Relaxed structures from a DFT study of GaAs (F-43m); in uniaxial strain normal to (100)

They can include metastable forms, forms that only their symmetry keeps from distorting, and reference structures, such as a clean host or a free molecule. Many lattices were held, and may come from another functional.

The crystal (GaAs), relaxed in r2SCAN with its uniaxial tensile strain held at 1.2% and no other strain:
{"group": "I-4m2", "cell": {"a": 4.009, "c": 5.738}, "sites": [["As", "2d", 0, 0.5, 0.75], ["Ga", "2a", 0, 0, 0]]}

The crystal (GaAs), relaxed in r2SCAN with its uniaxial tensile strain held at 3% and no other strain:
{"group": "I-4m2", "cell": {"a": 4.009, "c": 5.84}, "sites": [["As", "2d", 0, 0.5, 0.75], ["Ga", "2a", 0, 0, 0]]}

The crystal (GaAs), relaxed in r2SCAN with its uniaxial tensile strain held at 6% and no other strain:
{"group": "I-4m2", "cell": {"a": 4.009, "c": 6.01}, "sites": [["As", "2d", 0, 0.5, 0.75], ["Ga", "2a", 0, 0, 0]]}

The crystal (GaAs), relaxed in r2SCAN with its uniaxial tensile strain held at 9% and no other strain:
{"group": "I-4m2", "cell": {"a": 4.009, "c": 6.18}, "sites": [["As", "2d", 0, 0.5, 0.75], ["Ga", "2a", 0, 0, 0]]}

The crystal (GaAs), relaxed in r2SCAN with its uniaxial tensile strain held at 12% and no other strain:
{"group": "I-4m2", "cell": {"a": 4.009, "c": 6.35}, "sites": [["As", "2d", 0, 0.5, 0.75], ["Ga", "2a", 0, 0, 0]]}

The crystal (GaAs), relaxed in r2SCAN with its uniaxial tensile strain held at 15% and no other strain:
{"group": "I-4m2", "cell": {"a": 4.009, "c": 6.521}, "sites": [["As", "2d", 0, 0.5, 0.75], ["Ga", "2a", 0, 0, 0]]}

The crystal (GaAs), relaxed in r2SCAN with its uniaxial tensile strain held at 18% and no other strain:
{"group": "I-4m2", "cell": {"a": 4.009, "c": 6.691}, "sites": [["As", "2d", 0, 0.5, 0.75], ["Ga", "2a", 0, 0, 0]]}

The crystal (GaAs), relaxed in r2SCAN with its uniaxial tensile strain held at 21% and no other strain:
{"group": "I-4m2", "cell": {"a": 4.009, "c": 6.861}, "sites": [["As", "2d", 0, 0.5, 0.75], ["Ga", "2a", 0, 0, 0]]}

The crystal (GaAs), relaxed in r2SCAN with its uniaxial tensile strain held at 24% and no other strain:
{"group": "I-4m2", "cell": {"a": 4.009, "c": 7.031}, "sites": [["As", "2d", 0, 0.5, 0.75], ["Ga", "2a", 0, 0, 0]]}

The crystal (GaAs), relaxed in r2SCAN with its uniaxial tensile strain held at 27% and no other strain:
{"group": "I-4m2", "cell": {"a": 4.009, "c": 7.201}, "sites": [["As", "2d", 0, 0.5, 0.75], ["Ga", "2a", 0, 0, 0]]}

The crystal (GaAs), relaxed in r2SCAN with its uniaxial tensile strain held at 30% and no other strain:
{"group": "I-4m2", "cell": {"a": 4.009, "c": 7.371}, "sites": [["As", "2d", 0, 0.5, 0.75], ["Ga", "2a", 0, 0, 0]]}

The crystal (GaAs), relaxed in r2SCAN with its uniaxial tensile strain held at 33% and no other strain:
{"group": "I-4m2", "cell": {"a": 4.009, "c": 7.541}, "sites": [["As", "2d", 0, 0.5, 0.75], ["Ga", "2a", 0, 0, 0]]}

The crystal (GaAs), relaxed in r2SCAN with its uniaxial tensile strain held at 36% and no other strain:
{"group": "I-4m2", "cell": {"a": 4.009, "c": 7.711}, "sites": [["As", "2d", 0, 0.5, 0.75], ["Ga", "2a", 0, 0, 0]]}

The crystal (GaAs), relaxed in r2SCAN with its uniaxial tensile strain held at 39% and no other strain:
{"group": "I-4m2", "cell": {"a": 4.009, "c": 7.881}, "sites": [["As", "2d", 0, 0.5, 0.75], ["Ga", "2a", 0, 0, 0]]}

The crystal (GaAs), relaxed in r2SCAN with its uniaxial tensile strain held at 42% and no other strain:
{"group": "I-4m2", "cell": {"a": 4.009, "c": 8.051}, "sites": [["As", "2d", 0, 0.5, 0.75], ["Ga", "2a", 0, 0, 0]]}

The crystal (GaAs), relaxed in PBEsol with its uniaxial tensile strain held at 1.2% and no other strain:
{"group": "I-4m2", "cell": {"a": 4.003, "c": 5.73}, "sites": [["As", "2d", 0, 0.5, 0.75], ["Ga", "2a", 0, 0, 0]]}

The crystal (GaAs), relaxed in PBEsol with its uniaxial tensile strain held at 3% and no other strain:
{"group": "I-4m2", "cell": {"a": 4.003, "c": 5.831}, "sites": [["As", "2d", 0, 0.5, 0.75], ["Ga", "2a", 0, 0, 0]]}

The crystal (GaAs), relaxed in PBEsol with its uniaxial tensile strain held at 6% and no other strain:
{"group": "I-4m2", "cell": {"a": 4.003, "c": 6.001}, "sites": [["As", "2d", 0, 0.5, 0.75], ["Ga", "2a", 0, 0, 0]]}

The crystal (GaAs), relaxed in PBEsol with its uniaxial tensile strain held at 9% and no other strain:
{"group": "I-4m2", "cell": {"a": 4.003, "c": 6.171}, "sites": [["As", "2d", 0, 0.5, 0.75], ["Ga", "2a", 0, 0, 0]]}

The crystal (GaAs), relaxed in PBEsol with its uniaxial tensile strain held at 12% and no other strain:
{"group": "I-4m2", "cell": {"a": 4.003, "c": 6.341}, "sites": [["As", "2d", 0, 0.5, 0.75], ["Ga", "2a", 0, 0, 0]]}

The crystal (GaAs), relaxed in PBEsol with its uniaxial tensile strain held at 15% and no other strain:
{"group": "I-4m2", "cell": {"a": 4.003, "c": 6.511}, "sites": [["As", "2d", 0, 0.5, 0.75], ["Ga", "2a", 0, 0, 0]]}

The crystal (GaAs), relaxed in PBEsol with its uniaxial tensile strain held at 18% and no other strain:
{"group": "I-4m2", "cell": {"a": 4.003, "c": 6.681}, "sites": [["As", "2d", 0, 0.5, 0.75], ["Ga", "2a", 0, 0, 0]]}

The crystal (GaAs), relaxed in PBEsol with its uniaxial tensile strain held at 21% and no other strain:
{"group": "I-4m2", "cell": {"a": 4.003, "c": 6.851}, "sites": [["As", "2d", 0, 0.5, 0.75], ["Ga", "2a", 0, 0, 0]]}

The crystal (GaAs), relaxed in PBEsol with its uniaxial tensile strain held at 24% and no other strain:
{"group": "I-4m2", "cell": {"a": 4.003, "c": 7.02}, "sites": [["As", "2d", 0, 0.5, 0.75], ["Ga", "2a", 0, 0, 0]]}

The crystal (GaAs), relaxed in PBEsol with its uniaxial tensile strain held at 27% and no other strain:
{"group": "I-4m2", "cell": {"a": 4.003, "c": 7.19}, "sites": [["As", "2d", 0, 0.5, 0.75], ["Ga", "2a", 0, 0, 0]]}

The crystal (GaAs), relaxed in PBEsol with its uniaxial tensile strain held at 30% and no other strain:
{"group": "I-4m2", "cell": {"a": 4.003, "c": 7.36}, "sites": [["As", "2d", 0, 0.5, 0.75], ["Ga", "2a", 0, 0, 0]]}

The crystal (GaAs), relaxed in PBEsol with its uniaxial tensile strain held at 33% and no other strain:
{"group": "I-4m2", "cell": {"a": 4.003, "c": 7.53}, "sites": [["As", "2d", 0, 0.5, 0.75], ["Ga", "2a", 0, 0, 0]]}

The crystal (GaAs), relaxed in PBEsol with its uniaxial tensile strain held at 36% and no other strain:
{"group": "I-4m2", "cell": {"a": 4.003, "c": 7.7}, "sites": [["As", "2d", 0, 0.5, 0.75], ["Ga", "2a", 0, 0, 0]]}

The crystal (GaAs), relaxed in PBEsol with its uniaxial tensile strain held at 39% and no other strain:
{"group": "I-4m2", "cell": {"a": 4.003, "c": 7.87}, "sites": [["As", "2d", 0, 0.5, 0.75], ["Ga", "2a", 0, 0, 0]]}

The crystal (GaAs), relaxed in PBEsol with its uniaxial tensile strain held at 42% and no other strain:
{"group": "I-4m2", "cell": {"a": 4.003, "c": 8.039}, "sites": [["As", "2d", 0, 0.5, 0.75], ["Ga", "2a", 0, 0, 0]]}

The crystal (GaAs), relaxed in RPBE with its uniaxial tensile strain held at 1.2% and no other strain:
{"group": "I-4m2", "cell": {"a": 4.105, "c": 5.875}, "sites": [["As", "2d", 0, 0.5, 0.75], ["Ga", "2a", 0, 0, 0]]}

The crystal (GaAs), relaxed in RPBE with its uniaxial tensile strain held at 3% and no other strain:
{"group": "I-4m2", "cell": {"a": 4.105, "c": 5.979}, "sites": [["As", "2d", 0, 0.5, 0.75], ["Ga", "2a", 0, 0, 0]]}

The crystal (GaAs), relaxed in RPBE with its uniaxial tensile strain held at 6% and no other strain:
{"group": "I-4m2", "cell": {"a": 4.105, "c": 6.154}, "sites": [["As", "2d", 0, 0.5, 0.75], ["Ga", "2a", 0, 0, 0]]}

The crystal (GaAs), relaxed in RPBE with its uniaxial tensile strain held at 9% and no other strain:
{"group": "I-4m2", "cell": {"a": 4.105, "c": 6.328}, "sites": [["As", "2d", 0, 0.5, 0.75], ["Ga", "2a", 0, 0, 0]]}

The crystal (GaAs), relaxed in RPBE with its uniaxial tensile strain held at 12% and no other strain:
{"group": "I-4m2", "cell": {"a": 4.105, "c": 6.502}, "sites": [["As", "2d", 0, 0.5, 0.75], ["Ga", "2a", 0, 0, 0]]}

The crystal (GaAs), relaxed in RPBE with its uniaxial tensile strain held at 15% and no other strain:
{"group": "I-4m2", "cell": {"a": 4.105, "c": 6.676}, "sites": [["As", "2d", 0, 0.5, 0.75], ["Ga", "2a", 0, 0, 0]]}

The crystal (GaAs), relaxed in RPBE with its uniaxial tensile strain held at 18% and no other strain:
{"group": "I-4m2", "cell": {"a": 4.105, "c": 6.85}, "sites": [["As", "2d", 0, 0.5, 0.75], ["Ga", "2a", 0, 0, 0]]}

The crystal (GaAs), relaxed in RPBE with its uniaxial tensile strain held at 21% and no other strain:
{"group": "I-4m2", "cell": {"a": 4.105, "c": 7.024}, "sites": [["As", "2d", 0, 0.5, 0.75], ["Ga", "2a", 0, 0, 0]]}

The crystal (GaAs), relaxed in RPBE with its uniaxial tensile strain held at 24% and no other strain:
{"group": "I-4m2", "cell": {"a": 4.105, "c": 7.199}, "sites": [["As", "2d", 0, 0.5, 0.75], ["Ga", "2a", 0, 0, 0]]}

The crystal (GaAs), relaxed in RPBE with its uniaxial tensile strain held at 27% and no other strain:
{"group": "I-4m2", "cell": {"a": 4.105, "c": 7.373}, "sites": [["As", "2d", 0, 0.5, 0.75], ["Ga", "2a", 0, 0, 0]]}

The crystal (GaAs), relaxed in RPBE with its uniaxial tensile strain held at 30% and no other strain:
{"group": "I-4m2", "cell": {"a": 4.105, "c": 7.547}, "sites": [["As", "2d", 0, 0.5, 0.75], ["Ga", "2a", 0, 0, 0]]}

The crystal (GaAs), relaxed in RPBE with its uniaxial tensile strain held at 33% and no other strain:
{"group": "I-4m2", "cell": {"a": 4.105, "c": 7.721}, "sites": [["As", "2d", 0, 0.5, 0.75], ["Ga", "2a", 0, 0, 0]]}

The crystal (GaAs), relaxed in RPBE with its uniaxial tensile strain held at 36% and no other strain:
{"group": "I-4m2", "cell": {"a": 4.105, "c": 7.895}, "sites": [["As", "2d", 0, 0.5, 0.75], ["Ga", "2a", 0, 0, 0]]}

The crystal (GaAs), relaxed in RPBE with its uniaxial tensile strain held at 39% and no other strain:
{"group": "I-4m2", "cell": {"a": 4.105, "c": 8.069}, "sites": [["As", "2d", 0, 0.5, 0.75], ["Ga", "2a", 0, 0, 0]]}

The crystal (GaAs), relaxed in RPBE with its uniaxial tensile strain held at 42% and no other strain:
{"group": "I-4m2", "cell": {"a": 4.105, "c": 8.243}, "sites": [["As", "2d", 0, 0.5, 0.75], ["Ga", "2a", 0, 0, 0]]}
